Relaxed crystal structures

KNaSiF6 (Pna21), relaxed in r2SCAN:
{"group": "Pna2_1", "cell": {"a": 10.878, "b": 5.814, "c": 7.733}, "sites": [["K", "4a", 0.0412, 0.0388, 0], ["Na", "4a", 0.1506, 0.5591, 0.2481], ["Si", "4a", 0.1396, 0.5509, 0.7496], ["F", "4a", 0.2753, 0.4141, 0.7196], ["F", "4a", 0.0028, 0.6929, 0.7776], ["F", "4a", 0.212, 0.7984, 0.8002], ["F", "4a", 0.0586, 0.3048, 0.7061], ["F", "4a", 0.1398, 0.4755, 0.9608], ["F", "4a", 0.1371, 0.6254, 0.5386]]}

NaBF4 (P212121), relaxed in r2SCAN:
{"group": "P2_12_12_1", "cell": {"a": 7.777, "b": 7.714, "c": 4.609}, "sites": [["Na", "4a", 0.1419, 0.2044, 0.6981], ["B", "4a", 0.037, 0.4741, 0.2258], ["F", "4a", 0.0226, 0.4821, 0.5286], ["F", "4a", 0.1345, 0.3291, 0.149], ["F", "4a", 0.8706, 0.4609, 0.1051], ["F", "4a", 0.1138, 0.6242, 0.1148]]}

NaBF4 (Pnma), relaxed in r2SCAN:
{"group": "Pnma", "cell": {"a": 7.431, "b": 5.251, "c": 6.863}, "sites": [["Na", "4c", 0.2059, 0.25, 0.2063], ["B", "4c", 0.0423, 0.25, 0.6755], ["F", "4c", 0.1921, 0.25, 0.5521], ["F", "4c", 0.8836, 0.25, 0.567], ["F", "8d", 0.0468, 0.0302, 0.7926]]}
